Relaxed structures: Sc3PtGa2Al3

In Sc3PtGa2Al3, one Sc atom in 9 was replaced by Mn or Zr. All runs used one cell of 27 atoms, in which the atoms and the lattice relaxed.

Sc3PtGa2Al3 (P-62m), relaxed in r2SCAN+rVV10:
{"group": "P-62m", "cell": {"a": 6.66, "c": 4.101}, "sites": [["Al", "3g", 0, 0.7596, 0.5], ["Ga", "2d", "1/3", "2/3", 0.5], ["Pt", "1a", 0, 0, 0], ["Sc", "3f", 0, 0.4215, 0]]}

Sc3PtGa2Al3 (started in P-62m), relaxed in HISS:
{"group": "P31m", "cell": {"a": 6.661, "c": 4.108}, "sites": [["Al", "3c", 0, 0.7604, 0.5001], ["Ga", "2b", "1/3", "2/3", 0.5], ["Pt", "1a", 0, 0, 0.0001], ["Sc", "3c", 0, 0.4228, 0.9999]]}

Sc3PtGa2Al3 (started in P-62m), relaxed in HSE06:
{"group": "P31m", "cell": {"a": 6.684, "c": 4.113}, "sites": [["Al", "3c", 0, 0.7602, 0.5], ["Ga", "2b", "1/3", "2/3", 0.5], ["Pt", "1a", 0, 0, 0.0001], ["Sc", "3c", 0, 0.4217, 0.9999]]}

Mn substituting for Sc in Sc3PtGa2Al3 (P-62m), 1 in 9, spin-polarized, relaxed in r2SCAN:
27
Lattice="-3.349 -5.7451 -4.0901 3.349 -5.7451 4.0901 -6.6959 0 4.0884" pbc="T T T"
Pt -3.344 -5.745 -4.084
Al -2.548 -7.133 -2.049
Al -4.948 -5.745 -2.044
Al -2.548 -4.357 -2.049
Sc -1.423 -9.044 -0.02
Sc -4.763 -8.179 0.004
Sc -7.217 -5.745 -0.012
Pt -3.344 -5.745 -0.006
Mn -0.583 -5.745 -0.004
Sc -4.763 -3.311 0.004
Sc -1.423 -2.446 -0.02
Ga -0.006 -7.635 2.02
Al -2.542 -7.119 2.033
Al -2.542 -4.372 2.033
Ga -0.006 -3.855 2.02
Ga -3.343 -9.57 2.05
Ga -6.696 -7.631 2.06
Al -4.955 -5.745 2.078
Ga -6.696 -3.859 2.06
Ga -3.343 -1.92 2.05
Sc -4.765 -8.156 4.103
Pt -3.293 -5.745 4.09
Sc -0.499 -5.745 4.105
Sc -4.765 -3.334 4.103
Al -2.543 -7.133 6.148
Al -4.954 -5.745 6.101
Al -2.543 -4.357 6.148

Mn substituting for Sc in Sc3PtGa2Al3 (P-62m), 1 in 9, spin-polarized, relaxed in PBEsol:
27
Lattice="-3.3398 -5.7143 -4.0446 3.3398 -5.7143 4.0446 -6.6761 0 4.0417" pbc="T T T"
Pt -3.34 -5.714 -4.039
Al -2.536 -7.103 -2.028
Al -4.945 -5.714 -2.019
Al -2.536 -4.326 -2.028
Sc -1.425 -9.01 -0.022
Sc -4.749 -8.129 0.003
Sc -7.203 -5.714 -0.004
Pt -3.327 -5.714 -0.009
Mn -0.576 -5.714 -0.002
Sc -4.749 -3.3 0.003
Sc -1.425 -2.419 -0.022
Ga -3.335 -9.519 2.027
Ga -0.011 -7.583 1.977
Al -2.525 -7.086 2.004
Al -2.525 -4.343 2.004
Ga -0.011 -3.845 1.977
Ga -3.335 -1.91 2.027
Ga -6.681 -7.576 2.058
Al -4.946 -5.714 2.066
Ga -6.681 -3.853 2.058
Pt -3.274 -5.714 4.045
Sc -4.741 -8.112 4.06
Sc -0.502 -5.714 4.053
Sc -4.741 -3.317 4.06
Al -4.948 -5.714 6.018
Al -2.53 -7.106 6.084
Al -2.53 -4.322 6.084

Mn substituting for Sc in Sc3PtGa2Al3 (P-62m), 1 in 9, spin-polarized, relaxed in r2SCAN+rVV10:
27
Lattice="-3.3408 -5.7306 -4.0798 3.3408 -5.7306 4.0798 -6.6795 0 4.078" pbc="T T T"
Pt -3.337 -5.731 -4.074
Al -2.541 -7.116 -2.044
Al -4.937 -5.731 -2.038
Al -2.541 -4.345 -2.044
Sc -1.422 -9.021 -0.02
Sc -4.752 -8.16 0.004
Sc -7.198 -5.731 -0.011
Pt -3.335 -5.731 -0.006
Mn -0.578 -5.731 -0.006
Sc -4.752 -3.301 0.004
Sc -1.422 -2.44 -0.02
Ga -3.335 -9.546 2.045
Ga -0.006 -7.615 2.013
Al -2.535 -7.102 2.028
Al -2.535 -4.359 2.028
Ga -0.006 -3.847 2.013
Ga -3.335 -1.915 2.045
Ga -6.68 -7.611 2.057
Al -4.944 -5.731 2.074
Ga -6.68 -3.85 2.057
Sc -4.753 -8.137 4.093
Pt -3.284 -5.731 4.08
Sc -0.496 -5.731 4.094
Sc -4.753 -3.324 4.093
Al -2.536 -7.117 6.133
Al -4.944 -5.731 6.084
Al -2.536 -4.345 6.133

Mn substituting for Sc in Sc3PtGa2Al3 (P-62m), 1 in 9, spin-polarized, relaxed in HISS:
27
Lattice="-3.3432 -5.7457 -4.0946 3.3432 -5.7457 4.0946 -6.6853 0 4.0937" pbc="T T T"
Al -2.546 -7.129 -2.049
Al -4.934 -5.746 -2.05
Al -2.546 -4.362 -2.049
Sc -1.422 -9.037 -0.017
Sc -4.759 -8.189 0.005
Pt -10.017 -5.746 0.006
Sc -7.191 -5.746 -0.008
Pt -3.36 -5.746 -0.004
Mn -0.596 -5.746 -0.011
Sc -4.759 -3.302 0.005
Sc -1.422 -2.454 -0.017
Ga 0 -7.646 2.035
Al -2.546 -7.117 2.04
Al -2.546 -4.375 2.04
Ga 0 -3.845 2.035
Ga -3.337 -9.572 2.052
Ga -6.68 -7.648 2.051
Al -4.942 -5.746 2.079
Ga -6.68 -3.843 2.051
Ga -3.337 -1.919 2.052
Sc -4.762 -8.165 4.105
Pt -3.294 -5.746 4.096
Sc -0.488 -5.746 4.108
Sc -4.762 -3.327 4.105
Al -4.936 -5.746 6.117
Al -2.539 -7.125 6.152
Al -2.539 -4.366 6.152

Mn substituting for Sc in Sc3PtGa2Al3 (P-62m), 1 in 9, spin-polarized, relaxed in HSE06:
27
Lattice="-3.3545 -5.7607 -4.0978 3.3545 -5.7607 4.0978 -6.7075 0 4.0966" pbc="T T T"
Al -2.554 -7.149 -2.052
Al -4.953 -5.761 -2.05
Al -2.554 -4.372 -2.052
Sc -1.425 -9.066 -0.018
Sc -4.772 -8.205 0.004
Pt -10.052 -5.761 0.005
Sc -7.224 -5.761 -0.01
Pt -3.363 -5.761 -0.005
Mn -0.595 -5.761 -0.008
Sc -4.772 -3.316 0.004
Sc -1.425 -2.456 -0.018
Ga -0.002 -7.662 2.033
Al -2.552 -7.136 2.04
Al -2.552 -4.385 2.04
Ga -0.002 -3.859 2.033
Ga -3.348 -9.596 2.054
Ga -6.704 -7.662 2.055
Al -4.959 -5.761 2.079
Ga -6.704 -3.859 2.055
Ga -3.348 -1.925 2.054
Sc -4.775 -8.18 4.109
Pt -3.304 -5.761 4.099
Sc -0.497 -5.761 4.112
Sc -4.775 -3.341 4.109
Al -4.955 -5.761 6.12
Al -2.547 -7.147 6.158
Al -2.547 -4.374 6.158

Zr substituting for Sc in Sc3PtGa2Al3 (P-62m), 1 in 9, relaxed in r2SCAN:
27
Lattice="-3.3403 -5.7886 -4.1013 3.3403 -5.7886 4.1013 -6.6809 0 4.1015" pbc="T T T"
Al -2.53 -7.174 -2.055
Al -4.954 -5.789 -2.052
Al -2.53 -4.404 -2.055
Sc -1.403 -9.159 0.007
Sc -4.749 -8.221 0
Sc -7.214 -5.789 0.017
Pt -3.347 -5.789 0.003
Zr -0.524 -5.789 0
Sc -4.749 -3.356 0
Sc -1.403 -2.419 0.007
Ga -3.341 -9.648 2.046
Ga -3.341 -1.929 2.046
Ga -6.685 -7.722 2.052
Ga 0.003 -7.723 2.055
Al -2.529 -7.179 2.053
Al -4.95 -5.789 2.059
Al -2.529 -4.398 2.053
Ga -6.685 -3.855 2.052
Ga 0.003 -3.855 2.055
Sc -4.745 -8.224 4.095
Pt -3.344 -5.789 4.1
Sc -0.539 -5.789 4.086
Sc -4.745 -3.354 4.095
Al -4.948 -5.789 6.146
Al -2.535 -7.179 6.153
Al -2.535 -4.399 6.153
Pt -3.342 -5.789 8.2

Zr substituting for Sc in Sc3PtGa2Al3 (P-62m), 1 in 9, relaxed in PBEsol:
27
Lattice="-3.3266 -5.7645 -4.068 3.3266 -5.7645 4.068 -6.6535 0 4.0681" pbc="T T T"
Al -2.516 -7.152 -2.037
Al -4.941 -5.765 -2.035
Al -2.516 -4.377 -2.037
Sc -1.396 -9.122 0.007
Sc -4.728 -8.185 0
Sc -7.187 -5.765 0.015
Pt -3.333 -5.765 0.003
Zr -0.525 -5.765 0
Sc -4.728 -3.344 0
Sc -1.396 -2.407 0.007
Ga -3.327 -9.608 2.029
Ga -6.658 -7.69 2.036
Ga 0.002 -7.69 2.037
Al -2.515 -7.157 2.036
Al -4.938 -5.765 2.042
Al -2.515 -4.372 2.036
Ga -6.658 -3.839 2.036
Ga 0.002 -3.839 2.037
Ga -3.327 -1.921 2.029
Sc -4.724 -8.186 4.062
Pt -3.33 -5.765 4.066
Sc -0.539 -5.765 4.054
Pt 3.325 -5.765 4.066
Sc -4.724 -3.343 4.062
Al -2.521 -7.156 6.103
Al -4.935 -5.765 6.097
Al -2.521 -4.373 6.103

Zr substituting for Sc in Sc3PtGa2Al3 (P-62m), 1 in 9, relaxed in r2SCAN+rVV10:
27
Lattice="-3.3309 -5.7727 -4.0928 3.3309 -5.7727 4.0928 -6.662 0 4.0931" pbc="T T T"
Al -2.523 -7.155 -2.05
Al -2.523 -4.39 -2.05
Al -4.941 -5.773 -2.048
Sc -1.4 -9.131 0.007
Sc -4.737 -8.2 0
Sc -7.191 -5.773 0.016
Pt -3.338 -5.773 0.003
Zr -0.52 -5.773 0
Sc -4.737 -3.345 0
Sc -1.4 -2.415 0.007
Ga -3.331 -9.621 2.042
Ga -6.666 -7.701 2.047
Al -2.522 -7.161 2.049
Al -2.522 -4.385 2.049
Ga -6.666 -3.844 2.047
Ga -3.331 -1.924 2.042
Ga 0.003 -7.702 2.051
Al -4.937 -5.773 2.054
Ga 0.003 -3.844 2.051
Sc -4.733 -8.203 4.087
Pt -3.335 -5.773 4.091
Sc -0.535 -5.773 4.078
Sc -4.733 -3.342 4.087
Al -2.527 -7.16 6.14
Al -4.935 -5.773 6.135
Al -2.527 -4.386 6.14
Pt -3.332 -5.773 8.183

Zr substituting for Sc in Sc3PtGa2Al3 (P-62m), 1 in 9, relaxed in HISS:
27
Lattice="-3.3298 -5.7733 -4.0988 3.3298 -5.7733 4.0988 -6.6601 0 4.0991" pbc="T T T"
Al -2.523 -7.15 -2.054
Al -4.935 -5.773 -2.051
Al -2.523 -4.397 -2.054
Sc -1.403 -9.127 0.007
Sc -4.74 -8.207 0
Sc -7.182 -5.773 0.019
Pt -3.331 -5.773 0.004
Zr -0.513 -5.773 0
Sc -4.74 -3.339 0
Sc -1.403 -2.419 0.007
Ga -3.33 -9.622 2.044
Ga -3.33 -1.924 2.044
Ga -6.665 -7.701 2.053
Ga 0.002 -7.702 2.052
Al -2.522 -7.156 2.052
Al -4.931 -5.773 2.057
Al -2.522 -4.39 2.052
Ga -6.665 -3.846 2.053
Ga 0.002 -3.845 2.052
Sc -4.736 -8.212 4.093
Pt -3.337 -5.773 4.097
Sc -0.529 -5.773 4.082
Sc -4.736 -3.334 4.093
Al -2.528 -7.155 6.149
Al -4.93 -5.773 6.143
Al -2.528 -4.391 6.149
Pt -3.332 -5.773 8.194

Zr substituting for Sc in Sc3PtGa2Al3 (P-62m), 1 in 9, relaxed in HSE06:
27
Lattice="-3.3425 -5.794 -4.1028 3.3425 -5.794 4.1028 -6.6853 0 4.1031" pbc="T T T"
Al -2.532 -7.177 -2.056
Al -4.954 -5.794 -2.052
Al -2.532 -4.411 -2.056
Sc -1.405 -9.166 0.007
Sc -4.753 -8.231 0
Sc -7.217 -5.794 0.019
Pt -3.344 -5.794 0.004
Zr -0.522 -5.794 -0.001
Sc -4.753 -3.357 0
Sc -1.405 -2.422 0.007
Ga -3.343 -9.657 2.047
Ga -3.343 -1.931 2.047
Ga -6.69 -7.728 2.055
Ga 0.002 -7.729 2.054
Al -2.531 -7.184 2.054
Al -4.952 -5.794 2.06
Al -2.531 -4.404 2.054
Ga -6.69 -3.86 2.055
Ga 0.002 -3.859 2.054
Sc -4.75 -8.235 4.097
Pt -3.348 -5.794 4.101
Sc -0.538 -5.794 4.086
Pt 3.341 -5.794 4.1
Sc -4.75 -3.353 4.097
Al -4.95 -5.794 6.148
Al -2.537 -7.182 6.156
Al -2.537 -4.406 6.156
